Relaxed structures from a DFT study of interstitial H in amorphous In-Ga-Zn oxide (In:Ga:Zn = 10:1:1)

They can include metastable forms and reference structures, such as a clean host or a free molecule. Learned potentials proposed many of the starting structures, and made any amorphous part.

A periodic cell (Ga6In60O105Zn6), relaxed in r2SCAN:
177
Lattice="13.3438 0 0 0 13.3438 0 0 0 13.3438" pbc="T T T"
In 11.736 1.546 0.128
O 0.173 2.75 0.125
O 3.155 1.73 0.156
In 8.271 7.139 0.15
O 5.87 0.847 0.25
O 7.383 5.182 0.296
O 4.511 6.045 0.265
O 6.57 9.032 0.399
O 9.342 9.041 0.52
Ga 11.207 9.331 0.493
In 3.43 3.88 0.585
O 7.997 12.078 0.737
O 1.235 10.648 0.784
O 4.151 11.702 0.77
O 11.419 11.138 0.909
O 10.574 3.098 1
O 12.946 5.229 1.245
In 6.556 2.799 1.259
Ga 1.75 8.95 1.297
In 11.122 6.107 1.629
In 5.263 10.146 1.622
O 11.78 8.117 1.704
O 3.553 8.924 1.692
In 9.897 12.499 1.732
In 13.237 11.959 1.843
In 4.74 0.078 1.871
Zn 0.28 3.479 1.87
O 4.99 3.804 2.137
In 5.284 5.854 2.119
O 11.774 0.337 2.157
O 9.045 6.907 2.196
O 2.148 4.169 2.291
In 9.19 8.899 2.808
O 6.23 1.304 2.947
In 9.76 2.565 2.873
O 1.326 8.121 2.918
O 5.874 11.848 2.946
O 9.057 0.591 2.994
O 3.23 0.964 3.011
O 7.882 3.567 3.068
O 9.304 10.946 3.059
O 10.503 4.789 3.218
In 1.62 5.976 3.366
O 3.74 6.415 3.393
O 12.601 10.464 3.433
O 6.671 6.285 3.523
O 0.2 2.773 3.639
In 12.713 8.354 3.737
O 5.437 9.082 3.654
O 0.7 12.782 3.667
In 8.589 5.471 3.8
In 3.269 8.719 3.798
In 2.547 2.837 3.932
In 7.441 13.057 3.914
O 12.976 6.195 3.951
In 12.414 0.851 4.106
O 3.156 10.789 4.244
O 10.68 8.447 4.294
In 12.183 4.277 4.402
Zn 10.687 10.772 4.381
In 6.356 2.781 4.464
Ga 6.466 7.825 4.51
In 2.697 12.952 4.471
O 10.951 2.442 4.636
O 8.054 8.682 4.668
In 5.279 10.935 4.794
O 4.44 3.518 4.881
O 11.526 12.365 5.13
O 1.966 4.781 5.213
In 0.076 11.274 5.277
In 3.961 5.714 5.436
O 2.776 7.517 5.413
O 7.214 1.105 5.62
O 7.117 11.709 5.604
O 2.502 1.642 5.67
O 0.203 9.126 5.71
O 4.441 12.691 5.745
O 8.92 6.245 5.756
Ga 9.529 8.167 5.76
O 7.457 3.841 5.987
O 5.718 7.039 5.988
O 12.934 1.101 6.106
O 9.891 10.209 6.189
O 1.67 12.284 6.263
O 12.258 4.474 6.475
O 4.704 9.923 6.561
Zn 0.785 5.176 6.769
In 11.5 2.287 6.92
In 3.864 2.805 6.877
In 6.968 5.577 7.006
In 1.84 8.264 7.008
In 8.397 2.172 7.054
In 10.781 12.159 7.119
In 5.972 13.255 7.073
O 9.999 0.737 7.228
In 1.228 0.867 7.228
O 4.599 4.796 7.236
O 10.574 7.661 7.21
In 8.083 10.629 7.214
In 3.319 11.35 7.185
In 10.496 5.546 7.408
In 12.22 8.845 7.376
O 12.538 11.04 7.411
O 0.228 7.075 7.615
O 5.5 1.864 7.698
In 5.415 8.457 7.812
O 10.043 3.474 7.856
O 7.564 8.749 7.898
O 1.98 10.023 8.216
O 3.44 7.653 8.285
O 2.602 1.958 8.407
O 7.043 12.012 8.428
O 1.794 4.979 8.499
O 8.583 5.586 8.539
O 4.357 12.538 8.542
O 12.736 2.128 8.686
O 6.107 6.616 8.69
O 9.707 11.156 8.739
O 7.827 2.441 9.022
O 1.191 12.956 8.995
In 4.027 5.794 9.063
O 11.569 5.491 9.248
In 0.319 11.031 9.278
In 7.929 7.383 9.545
O 12.473 9.175 9.478
In 5.779 2.706 9.621
Ga 8.487 4.047 9.64
In 0.265 6.12 9.558
O 4.937 9.595 9.618
In 3.074 0.26 9.878
In 2.026 3.358 9.934
In 11.622 3.455 9.958
O 4.041 3.937 10.001
In 2.939 9.081 9.965
Zn 8.588 12.124 9.971
In 10.579 9.746 10.221
In 5.652 11.685 10.151
In 13.096 0.746 10.262
O 9.73 7.873 10.416
O 12.216 12.186 10.36
O 6.87 4.297 10.526
O 1.706 7.414 10.532
O 4.786 1.236 10.685
O 0.212 4.163 10.659
O 9.811 4.209 10.939
O 1.642 1.48 10.989
Zn 10.751 6.33 11.047
O 4.55 6.703 10.995
O 1.393 10.265 11.018
O 7.293 13.046 10.962
O 6.898 10.259 11.179
O 3.756 12.056 11.158
O 11.684 1.853 11.327
O 12.634 6.578 11.549
O 9.648 11.112 11.516
O 7.212 7.192 11.615
In 0.204 8.534 11.618
In 5.637 8.648 11.619
In 5.884 5.313 12.024
O 3.645 9.071 12.121
O 11.831 9.575 12.133
In 11.503 11.997 12.281
Ga 4.668 1.631 12.432
In 2.957 6.914 12.389
O 2.24 4.903 12.527
In 0.173 4.886 12.639
In 2.788 11.007 12.646
In 7.923 0.371 12.785
O 5.198 3.396 12.764
Zn 1.368 1.261 12.95
In 8.07 10.448 12.851
In 9.203 4.051 12.984
O 10.168 0.132 13.124
O 10.097 6.011 13.056
O 13.259 13.203 13.175
O 8.082 2.363 13.298
O 1.285 7.806 13.311

A periodic cell (Ga6HIn60O105Zn6, charge +1), relaxed in r2SCAN:
178
Lattice="13.3438 0 0 0 13.3438 0 0 0 13.3438" pbc="T T T"
O 5.98 0.945 0.22
O 3.258 1.717 0.166
In 8.301 7.059 0.152
In 11.879 1.522 0.273
O 0.357 2.652 0.279
O 4.206 5.955 0.349
O 6.467 9.178 0.342
O 9.289 9.014 0.492
Ga 11.15 9.323 0.466
O 6.963 5.486 0.564
In 3.474 3.865 0.713
O 4.109 11.797 0.747
O 8.065 12.151 0.68
O 1.197 10.724 0.818
O 11.454 11.143 0.853
O 12.869 5.171 1.091
In 6.668 2.939 1.189
O 10.691 2.936 1.261
Ga 1.714 9.005 1.315
In 5.199 10.233 1.619
In 11.129 6.094 1.69
O 11.712 8.144 1.728
O 3.522 8.96 1.654
In 9.929 12.503 1.679
In 4.777 0.17 1.819
Zn 0.269 3.594 1.926
O 11.953 0.206 2.109
In 5.385 5.89 2.052
In 13.2 11.764 2.062
O 5.079 3.804 2.193
O 9.055 6.889 2.218
O 2.152 4.206 2.321
In 9.249 8.867 2.821
O 6.301 1.33 2.887
O 1.31 8.174 2.935
O 5.874 11.897 2.917
O 3.241 0.97 2.992
In 9.731 2.544 3.026
O 7.904 3.588 3.037
O 9.364 10.915 2.985
O 9.158 0.526 3.053
O 10.511 4.792 3.308
In 1.695 6.032 3.417
O 3.815 6.446 3.374
O 12.517 10.415 3.534
O 6.659 6.252 3.618
O 5.458 9.09 3.623
O 0.208 2.745 3.651
In 8.589 5.487 3.827
O 12.998 6.144 3.849
In 12.693 8.305 3.774
In 3.309 8.707 3.775
O 0.704 12.725 3.776
In 2.503 2.815 3.922
In 7.439 13.097 3.896
O 3.218 10.796 4.112
In 12.456 0.843 4.151
O 10.68 8.352 4.336
In 6.318 2.837 4.367
In 12.198 4.247 4.444
Zn 10.619 10.864 4.413
In 2.747 12.899 4.422
Ga 6.468 7.836 4.514
O 10.992 2.389 4.705
O 8.052 8.708 4.675
In 5.304 10.939 4.764
O 4.406 3.532 4.853
O 1.978 4.765 5.198
O 11.54 12.415 5.172
In 3.988 5.709 5.422
O 2.712 7.473 5.359
In 0.046 11.242 5.361
O 7.172 1.152 5.589
O 2.523 1.569 5.613
O 7.122 11.73 5.579
O 0.198 9.106 5.721
O 8.91 6.263 5.777
Ga 9.502 8.177 5.778
O 4.445 12.659 5.753
O 7.409 3.884 5.924
O 5.677 7.077 5.998
O 12.962 1.158 6.204
O 9.881 10.259 6.168
O 1.721 12.187 6.252
O 12.261 4.483 6.498
O 4.651 9.876 6.493
Zn 0.765 5.213 6.707
In 3.876 2.784 6.785
In 8.319 2.233 7.049
In 11.429 2.221 6.98
In 6.912 5.605 6.988
In 1.845 8.264 6.985
In 5.981 13.273 7.045
In 1.312 0.719 7.155
O 9.895 0.722 7.23
In 8.062 10.639 7.191
In 3.362 11.317 7.226
In 10.751 12.169 7.165
O 4.609 4.775 7.26
In 10.429 5.57 7.35
O 10.511 7.709 7.259
In 12.203 8.817 7.379
O 12.51 11.024 7.415
O 0.216 7.096 7.589
O 5.473 1.872 7.688
O 10.001 3.498 7.774
In 5.381 8.482 7.813
O 7.527 8.769 7.874
O 1.965 10.014 8.222
O 2.616 1.905 8.299
O 3.407 7.664 8.292
O 1.796 5.03 8.382
O 7.022 12.023 8.406
O 8.498 5.651 8.484
O 4.363 12.562 8.539
O 6.044 6.663 8.707
O 9.659 11.126 8.73
O 12.333 1.956 8.989
O 7.732 2.567 9.01
O 1.198 12.932 9.008
In 4.014 5.818 9.078
O 11.535 5.572 9.158
In 0.296 10.996 9.274
In 0.243 6.142 9.513
In 7.873 7.436 9.544
O 12.453 9.142 9.482
In 5.656 2.792 9.575
In 1.917 3.325 9.645
Ga 8.278 4.193 9.648
O 4.889 9.634 9.608
In 3.096 0.274 9.871
In 11.468 3.595 9.908
In 2.901 9.079 9.978
Zn 8.553 12.1 9.967
O 3.85 3.997 10.104
In 5.652 11.704 10.14
In 10.547 9.75 10.195
O 12.085 12.139 10.225
In 13.154 0.619 10.348
O 9.665 7.904 10.44
O 0.215 4.167 10.46
O 6.64 4.431 10.46
O 1.675 7.4 10.559
O 4.789 1.281 10.667
O 9.653 4.445 10.808
O 1.673 1.563 10.889
Zn 10.692 6.358 10.975
O 1.342 10.265 11.04
O 7.299 13.071 10.962
O 4.468 6.75 11.054
O 6.93 10.264 11.104
O 3.751 12.082 11.152
O 12.572 6.5 11.513
O 9.623 11.118 11.514
O 7.177 7.204 11.636
In 0.127 8.484 11.601
In 5.62 8.707 11.632
H 2.638 4.51 11.706
O 11.568 3.051 11.983
In 5.801 5.409 12.083
O 3.61 9.117 12.119
O 11.779 9.549 12.109
In 11.469 11.982 12.212
Ga 4.752 1.691 12.41
O 13.137 0.137 12.479
In 13.216 4.562 12.494
O 2.138 4.804 12.493
In 2.881 7.006 12.452
In 2.768 11.04 12.637
In 7.983 0.463 12.745
Zn 1.51 1.354 12.833
O 5.196 3.465 12.778
In 8.032 10.47 12.844
In 9.76 3.784 12.863
O 10.246 0.228 13.057
O 10.054 5.87 13.137
O 8.162 2.524 13.159
O 1.21 7.876 13.331

A periodic cell (Ga6HIn60O105Zn6, charge +1), relaxed in HSE06:
178
Lattice="13.3438 0 0 0 13.3438 0 0 0 13.3438" pbc="T T T"
In 8.312 7.07 0.13
O 5.955 0.954 0.237
O 3.235 1.774 0.151
In 11.866 1.524 0.282
O 0.329 2.656 0.284
O 6.457 9.22 0.341
O 4.185 5.961 0.363
O 6.94 5.561 0.544
O 9.283 9.01 0.466
Ga 11.145 9.331 0.454
In 3.482 3.888 0.717
O 8.078 12.159 0.669
O 1.22 10.735 0.831
O 11.468 11.149 0.829
O 4.116 11.796 0.755
O 12.851 5.171 1.083
In 6.655 2.905 1.214
O 10.656 2.911 1.26
Ga 1.728 9.011 1.321
In 5.201 10.243 1.632
In 11.122 6.094 1.67
O 11.68 8.148 1.731
O 3.53 8.98 1.679
In 9.93 12.501 1.681
In 4.782 0.155 1.836
Zn 0.292 3.607 1.923
In 5.383 5.899 2.047
O 11.957 0.192 2.118
In 13.201 11.755 2.069
O 5.096 3.822 2.184
O 9.071 6.891 2.201
O 2.169 4.203 2.334
In 9.293 8.848 2.809
O 6.292 1.342 2.907
O 1.325 8.164 2.933
O 9.431 10.881 2.95
O 5.873 11.906 2.934
O 3.251 0.952 3.002
In 9.727 2.52 3.029
O 9.133 0.508 3.054
O 7.915 3.579 3.061
O 10.522 4.804 3.295
In 1.712 6.025 3.428
O 3.822 6.444 3.388
O 12.561 10.402 3.537
O 6.679 6.269 3.582
O 5.462 9.101 3.643
O 0.213 2.757 3.651
In 8.599 5.493 3.797
In 12.714 8.294 3.774
In 3.316 8.712 3.783
O 0.709 12.723 3.779
In 2.51 2.807 3.925
O 13.025 6.141 3.851
In 7.42 13.119 3.924
O 3.231 10.794 4.138
In 12.475 0.84 4.156
O 10.71 8.387 4.342
In 6.315 2.847 4.384
In 12.192 4.245 4.431
Zn 10.635 10.843 4.42
In 2.747 12.888 4.426
Ga 6.482 7.836 4.5
O 8.081 8.68 4.645
O 11.006 2.374 4.675
In 5.305 10.942 4.78
O 4.403 3.52 4.855
O 1.993 4.783 5.203
O 11.565 12.398 5.182
In 3.988 5.716 5.428
O 2.749 7.502 5.38
In 0.051 11.227 5.369
O 7.152 1.158 5.611
O 2.526 1.571 5.611
O 7.116 11.735 5.581
O 0.2 9.097 5.735
O 8.919 6.248 5.754
Ga 9.518 8.164 5.758
O 4.438 12.653 5.769
O 7.37 3.877 5.947
O 5.703 7.067 5.986
O 12.971 1.188 6.208
O 9.847 10.273 6.173
O 1.721 12.18 6.251
O 12.252 4.504 6.467
O 4.677 9.895 6.523
Zn 0.756 5.204 6.706
In 3.866 2.791 6.788
In 8.318 2.233 7.042
In 11.41 2.189 6.982
In 6.941 5.619 6.969
In 1.851 8.254 6.998
In 1.315 0.711 7.141
In 5.959 13.277 7.06
O 9.891 0.697 7.208
O 4.569 4.78 7.248
O 10.539 7.686 7.221
In 8.046 10.648 7.207
In 3.358 11.31 7.225
In 10.74 12.141 7.155
In 10.441 5.552 7.338
In 12.217 8.8 7.39
O 12.502 11.008 7.417
O 0.232 7.106 7.618
O 5.43 1.858 7.709
O 9.981 3.49 7.683
In 5.377 8.477 7.819
O 7.506 8.789 7.897
O 1.976 10.003 8.221
O 2.589 1.907 8.287
O 3.414 7.652 8.304
O 1.761 5.013 8.39
O 7 12.03 8.408
O 8.505 5.651 8.479
O 4.342 12.546 8.551
O 6.056 6.653 8.682
O 9.651 11.126 8.737
O 12.259 1.932 9.018
O 7.716 2.584 8.984
O 1.191 12.927 8.996
O 11.545 5.53 9.147
In 4.04 5.815 9.076
In 0.3 10.985 9.272
In 0.252 6.122 9.521
In 7.875 7.438 9.53
O 12.445 9.153 9.478
In 5.653 2.785 9.578
In 1.924 3.322 9.641
Ga 8.267 4.197 9.643
O 4.886 9.614 9.625
In 3.091 0.272 9.87
In 11.483 3.586 9.943
In 2.902 9.068 9.982
Zn 8.545 12.098 9.98
O 3.85 3.996 10.073
In 5.639 11.703 10.143
In 10.554 9.754 10.202
O 12.105 12.118 10.242
In 13.15 0.603 10.33
O 9.675 7.904 10.392
O 0.226 4.146 10.479
O 6.636 4.421 10.467
O 1.676 7.397 10.564
O 4.763 1.305 10.681
O 9.65 4.414 10.795
O 1.662 1.551 10.863
Zn 10.698 6.357 10.935
O 1.357 10.252 11.029
O 7.302 13.09 10.97
O 4.474 6.735 11.063
O 6.908 10.303 11.126
O 3.748 12.093 11.161
O 12.577 6.493 11.491
O 9.631 11.108 11.52
O 7.182 7.242 11.612
In 0.137 8.48 11.598
In 5.626 8.727 11.639
H 2.604 4.517 11.719
O 11.557 3.081 12.01
In 5.806 5.415 12.082
O 3.621 9.113 12.122
O 11.782 9.516 12.104
In 11.455 12.006 12.21
Ga 4.739 1.717 12.422
In 2.886 7.007 12.447
O 13.1 0.171 12.453
In 13.207 4.566 12.5
O 2.124 4.817 12.508
In 2.789 11.03 12.639
In 7.97 0.468 12.752
Zn 1.492 1.398 12.807
O 5.204 3.482 12.791
In 8.028 10.48 12.848
In 9.744 3.775 12.864
O 10.239 0.231 13.068
O 10.034 5.852 13.134
O 8.147 2.522 13.184
O 1.232 7.9 13.321

A periodic cell (Ga6HIn60O105Zn6, charge +1), relaxed in r2SCAN:
178
Lattice="13.3438 0 0 0 13.3438 0 0 0 13.3438" pbc="T T T"
O 3.293 1.8 0.07
In 8.261 7.107 0.148
O 4.175 5.858 0.202
O 5.98 0.844 0.264
In 11.893 1.528 0.298
O 6.49 9.168 0.34
O 0.385 2.617 0.351
O 6.893 5.581 0.503
O 9.294 9.027 0.497
Ga 11.16 9.319 0.464
In 3.249 3.902 0.563
O 8.1 12.148 0.701
O 1.196 10.685 0.798
O 4.095 11.774 0.763
O 11.466 11.135 0.862
O 12.794 5.146 1.096
Ga 1.737 8.948 1.246
In 6.651 2.781 1.311
O 10.67 2.925 1.285
O 3.53 8.941 1.639
In 5.203 10.205 1.608
In 11.075 6.088 1.686
O 11.69 8.133 1.731
In 9.963 12.505 1.704
In 4.769 0.108 1.874
O 4.928 3.732 1.932
Zn 0.214 3.611 1.965
In 5.322 5.801 1.973
O 11.962 0.192 2.125
In 13.226 11.744 2.062
O 9.029 6.894 2.224
O 2.105 4.225 2.327
In 9.248 8.882 2.81
O 1.3 8.155 2.888
O 5.894 11.868 2.92
O 9.134 0.549 3.032
O 3.207 0.95 2.97
O 6.266 1.304 2.952
O 9.354 10.939 3.015
In 9.725 2.562 3.059
O 7.851 3.562 3.06
O 10.476 4.79 3.342
O 3.807 6.425 3.312
In 1.685 6.032 3.449
O 12.532 10.413 3.539
O 6.593 6.203 3.577
O 5.436 9.091 3.608
O 0.201 2.746 3.683
In 3.28 8.723 3.743
In 8.543 5.492 3.825
In 12.696 8.304 3.759
O 0.703 12.722 3.782
In 2.534 2.821 3.892
O 12.992 6.146 3.886
In 7.476 13.038 3.902
O 3.196 10.804 4.123
In 12.461 0.842 4.167
O 10.681 8.399 4.335
Zn 10.637 10.829 4.426
In 2.729 12.917 4.449
In 6.348 2.771 4.492
In 12.19 4.254 4.475
Ga 6.454 7.815 4.45
O 8.041 8.682 4.628
O 10.989 2.388 4.729
O 4.436 3.524 4.811
In 5.287 10.929 4.766
O 2.024 4.751 5.231
O 11.536 12.403 5.171
In 4.04 5.719 5.35
O 2.709 7.461 5.309
In 0.057 11.251 5.373
O 7.23 1.114 5.607
O 2.529 1.608 5.626
O 7.108 11.714 5.583
O 0.213 9.108 5.715
O 4.444 12.665 5.738
O 8.886 6.28 5.773
Ga 9.489 8.201 5.77
O 7.456 3.881 5.943
O 5.697 7.098 5.972
O 12.957 1.121 6.23
O 9.849 10.247 6.175
O 1.713 12.235 6.278
O 12.312 4.455 6.532
O 4.638 9.89 6.495
In 3.809 2.864 6.817
Zn 0.835 5.168 6.766
In 8.374 2.222 7.043
In 11.453 2.225 7.004
In 6.941 5.629 6.967
In 1.857 8.26 6.953
In 5.96 13.291 7.038
O 9.912 0.719 7.23
In 1.328 0.795 7.196
O 4.638 4.814 7.188
O 10.525 7.702 7.229
In 8.055 10.672 7.213
In 3.345 11.326 7.229
In 10.762 12.173 7.165
In 10.445 5.574 7.348
In 12.226 8.794 7.378
O 12.505 11.01 7.409
O 5.453 1.904 7.618
O 0.242 7.07 7.571
O 10.006 3.512 7.754
In 5.397 8.502 7.803
O 7.532 8.793 7.88
O 3.427 7.705 8.248
O 1.952 10.016 8.206
O 2.565 2.033 8.378
O 7.01 12.068 8.416
O 1.88 5.05 8.475
O 8.514 5.661 8.49
O 4.339 12.588 8.533
O 6.064 6.66 8.684
O 9.65 11.154 8.734
O 12.22 1.893 9.028
O 7.753 2.583 8.984
In 4.002 5.84 8.993
O 1.196 12.959 9.015
O 11.516 5.578 9.161
In 0.297 11.011 9.261
In 5.712 2.783 9.515
In 0.224 6.119 9.502
In 7.884 7.453 9.531
O 12.446 9.148 9.475
Ga 8.331 4.198 9.64
O 4.884 9.682 9.589
In 3.082 0.329 9.851
In 11.482 3.585 9.936
In 2.074 3.46 9.971
O 4.07 4.022 10.018
In 2.903 9.082 9.964
Zn 8.557 12.141 9.975
In 5.634 11.771 10.145
In 10.547 9.77 10.188
O 12.093 12.139 10.232
In 13.158 0.634 10.363
O 0.166 4.139 10.416
O 9.668 7.92 10.442
O 1.633 7.427 10.482
O 4.828 1.273 10.622
O 6.764 4.362 10.595
O 9.691 4.423 10.82
O 1.677 1.573 10.93
Zn 10.693 6.365 10.981
O 4.425 6.81 10.958
O 1.339 10.287 11.018
O 7.328 13.151 10.96
O 6.882 10.357 11.142
O 3.757 12.189 11.207
O 12.57 6.506 11.506
O 9.62 11.133 11.514
O 7.145 7.287 11.591
In 0.117 8.5 11.568
In 5.579 8.777 11.621
O 11.586 3.051 12.033
In 5.774 5.541 11.998
H 6.379 3.266 12.08
O 3.577 9.127 12.095
O 11.775 9.562 12.106
In 11.485 11.977 12.219
O 2.051 4.719 12.331
In 2.754 6.8 12.291
Ga 4.787 1.526 12.393
O 13.148 0.129 12.493
In 13.261 4.569 12.498
O 5.544 3.299 12.595
In 2.762 11.04 12.618
In 8.045 0.449 12.762
In 8.038 10.483 12.849
Zn 1.506 1.329 12.857
In 9.76 3.779 12.883
O 10.27 0.227 13.069
O 9.996 5.879 13.137
O 8.144 2.515 13.205
O 1.216 7.835 13.265

A periodic cell (Ga6HIn60O105Zn6, charge +1), relaxed in HSE06:
178
Lattice="13.3438 0 0 0 13.3438 0 0 0 13.3438" pbc="T T T"
O 3.272 1.877 0.038
In 8.275 7.122 0.121
O 4.199 5.864 0.2
O 5.952 0.892 0.304
In 11.861 1.541 0.293
O 6.482 9.204 0.34
O 0.339 2.612 0.358
Ga 11.153 9.337 0.448
O 6.903 5.63 0.474
O 9.286 9.034 0.473
In 3.263 3.939 0.584
O 8.098 12.168 0.686
O 1.218 10.706 0.813
O 11.47 11.154 0.834
O 4.115 11.773 0.759
O 12.766 5.131 1.104
O 10.57 2.877 1.261
Ga 1.744 8.962 1.254
In 6.667 2.73 1.415
In 5.205 10.21 1.62
In 11.073 6.102 1.662
O 11.671 8.148 1.722
O 3.533 8.961 1.658
In 9.952 12.512 1.702
In 4.776 0.086 1.895
O 4.968 3.75 1.905
Zn 0.253 3.617 1.961
In 5.343 5.811 1.957
O 11.95 0.188 2.131
In 13.216 11.747 2.064
O 9.056 6.901 2.201
O 2.131 4.216 2.353
In 9.284 8.873 2.792
O 1.315 8.149 2.887
O 5.897 11.874 2.937
O 9.099 0.535 3.037
O 3.223 0.934 2.98
O 6.253 1.304 3.017
O 9.411 10.914 2.978
In 9.732 2.539 3.078
O 7.865 3.543 3.119
O 10.491 4.789 3.315
O 3.825 6.413 3.318
In 1.706 6.031 3.461
O 6.631 6.222 3.526
O 12.569 10.405 3.534
O 5.442 9.098 3.621
O 0.204 2.755 3.685
In 3.291 8.727 3.747
In 8.57 5.508 3.786
In 12.715 8.299 3.754
O 0.706 12.723 3.779
In 2.543 2.814 3.91
O 13.019 6.147 3.888
In 7.46 13.05 3.95
O 3.216 10.805 4.125
In 12.481 0.841 4.171
O 10.707 8.426 4.325
Ga 6.469 7.81 4.431
Zn 10.65 10.815 4.426
In 2.733 12.902 4.446
In 12.191 4.256 4.455
In 6.359 2.766 4.564
O 8.068 8.654 4.593
O 11.007 2.376 4.708
O 4.445 3.508 4.823
In 5.288 10.927 4.78
O 2.032 4.763 5.226
O 11.558 12.39 5.18
O 2.732 7.48 5.314
In 4.036 5.718 5.355
In 0.059 11.237 5.372
O 2.545 1.601 5.626
O 7.106 11.7 5.583
O 7.219 1.102 5.665
O 8.897 6.26 5.738
Ga 9.508 8.188 5.741
O 0.216 9.101 5.721
O 4.442 12.654 5.756
O 5.716 7.076 5.943
O 7.423 3.85 6.027
O 12.97 1.158 6.23
O 9.826 10.255 6.175
O 1.716 12.217 6.265
O 12.291 4.473 6.499
O 4.638 9.891 6.506
In 3.819 2.858 6.833
Zn 0.817 5.168 6.752
In 11.445 2.209 7.012
In 6.962 5.643 6.953
In 1.864 8.246 6.958
In 8.372 2.197 7.1
In 5.926 13.296 7.075
O 9.927 0.699 7.223
In 1.333 0.768 7.172
O 4.593 4.816 7.181
O 10.558 7.678 7.178
In 8.046 10.675 7.224
In 3.339 11.314 7.229
In 10.757 12.144 7.157
In 10.459 5.558 7.338
In 12.239 8.782 7.381
O 12.503 10.997 7.407
O 0.253 7.082 7.591
O 5.431 1.897 7.676
O 9.999 3.501 7.718
In 5.384 8.499 7.802
O 7.508 8.813 7.894
O 1.959 10 8.203
O 2.548 2.002 8.349
O 3.426 7.684 8.255
O 6.988 12.065 8.42
O 1.839 5.035 8.461
O 8.535 5.676 8.461
O 4.317 12.568 8.541
O 6.068 6.67 8.643
O 9.642 11.155 8.735
O 7.76 2.564 9.031
In 4.025 5.828 9
O 1.188 12.944 8.999
O 12.191 1.902 9.05
O 11.534 5.546 9.151
In 0.299 10.994 9.26
In 0.236 6.109 9.51
In 7.875 7.449 9.513
O 12.433 9.156 9.465
In 5.712 2.788 9.574
Ga 8.324 4.213 9.61
O 4.878 9.66 9.597
In 3.075 0.314 9.856
In 2.039 3.425 9.89
In 11.491 3.588 9.972
O 4.015 3.997 9.984
In 2.903 9.064 9.967
Zn 8.54 12.136 9.983
In 5.613 11.753 10.147
In 10.55 9.775 10.191
O 12.101 12.116 10.236
In 13.147 0.611 10.334
O 0.181 4.135 10.448
O 6.715 4.482 10.441
O 9.669 7.924 10.389
O 1.634 7.421 10.492
O 4.801 1.269 10.644
O 9.671 4.416 10.806
O 1.658 1.558 10.892
Zn 10.697 6.374 10.938
O 4.429 6.783 10.964
O 1.348 10.267 11.007
O 7.321 13.154 10.978
O 6.857 10.379 11.161
O 3.739 12.162 11.192
O 12.569 6.51 11.491
O 9.618 11.126 11.514
O 7.15 7.316 11.572
In 0.125 8.497 11.57
In 5.584 8.779 11.626
In 5.8 5.523 11.981
O 11.561 3.099 12.057
O 3.592 9.121 12.092
O 11.777 9.542 12.096
In 11.459 12.007 12.208
In 2.764 6.799 12.299
Ga 4.781 1.585 12.406
H 6.54 3.164 12.367
O 2.018 4.776 12.433
O 13.085 0.17 12.454
O 5.582 3.325 12.5
In 13.254 4.594 12.512
In 2.782 11.022 12.62
In 8.027 0.467 12.762
Zn 1.484 1.402 12.816
In 9.726 3.792 12.875
In 8.025 10.501 12.851
O 10.238 0.242 13.069
O 9.985 5.876 13.13
O 8.058 2.559 13.174
O 1.239 7.866 13.258
